Relaxed crystal structures

Li2Cd(CO3)2 (R-3), relaxed in r2SCAN+D4:
{"group": "R-3", "cell": {"a": 4.806, "c": 16.78}, "sites": [["Li", "6c", 0, 0, 0.204], ["Cd", "3a", 0, 0, 0], ["C", "6c", 0, 0, 0.4176], ["O", "18f", 0.0021, 0.2688, 0.4183]]}

LiBO2 (I-42d), relaxed in r2SCAN+D4:
{"group": "I-42d", "cell": {"a": 4.167, "c": 6.521}, "sites": [["B", "4a", 0, 0, 0], ["Li", "4b", 0, 0, 0.5], ["O", "8d", 0.1597, 0.25, 0.125]]}

LiSiBO4 (I-4), relaxed in r2SCAN+D4:
{"group": "I-4", "cell": {"a": 4.374, "c": 6.814}, "sites": [["Si", "2a", 0, 0, 0], ["B", "2c", 0, 0.5, 0.25], ["Li", "2b", 0, 0, 0.5], ["O", "8g", 0.1571, 0.272, 0.1282]]}

Li2CO3 (C2/c), relaxed in r2SCAN+D4:
{"group": "C2/c", "cell": {"a": 8.321, "b": 4.965, "c": 6.077, "beta": 114.45}, "sites": [["Li", "8f", 0.1962, 0.4459, 0.8342], ["C", "4e", 0, 0.0671, 0.25], ["O", "4e", 0, 0.3234, 0.25], ["O", "8f", 0.1467, -0.0637, 0.313]]}

LiBC2O6 (C2), relaxed in r2SCAN+D4:
{"group": "C2", "cell": {"a": 7.051, "b": 4.397, "c": 5.815, "beta": 94.32}, "sites": [["B", "2a", 0, 0, 0], ["Li", "2b", 0, 0.1435, 0.5], ["C", "4c", 0.3045, 0.1381, 0.2201], ["O", "4c", 0.1543, 0.2071, 0.0818], ["O", "4c", 0.4522, 0.3179, 0.1993], ["O", "4c", 0.3091, -0.0587, 0.3681]]}

LiB3O5 (P1), relaxed in r2SCAN+D4:
{"group": "P1", "cell": {"a": 5.394, "b": 4.309, "c": 4.094, "alpha": 62.12, "beta": 58.89, "gamma": 72.3}, "sites": [["B", "1a", 0, 0, 0], ["B", "1a", 0.1822, 0.5881, 0.5497], ["B", "1a", 0.709, 0.4644, 0.2601], ["Li", "1a", 0.41, 0.1791, 0.1215], ["O", "1a", 0.1951, 0.8679, 0.1804], ["O", "1a", 0.4618, 0.5614, 0.5557], ["O", "1a", 0.7243, 0.1485, 0.2506], ["O", "1a", 0.9348, 0.6901, 0.9545], ["O", "1a", 0.1134, 0.272, 0.5992]]}

Li2SiO3 (Cmc21), relaxed in r2SCAN+D4:
{"group": "Cmc2_1", "cell": {"a": 9.319, "b": 5.343, "c": 4.65}, "sites": [["Li", "8b", 0.174, 0.3432, 0], ["Si", "4a", 0, 0.1724, 0.4967], ["O", "8b", 0.1456, 0.3105, 0.4127], ["O", "4a", 0, 0.1165, 0.8519]]}
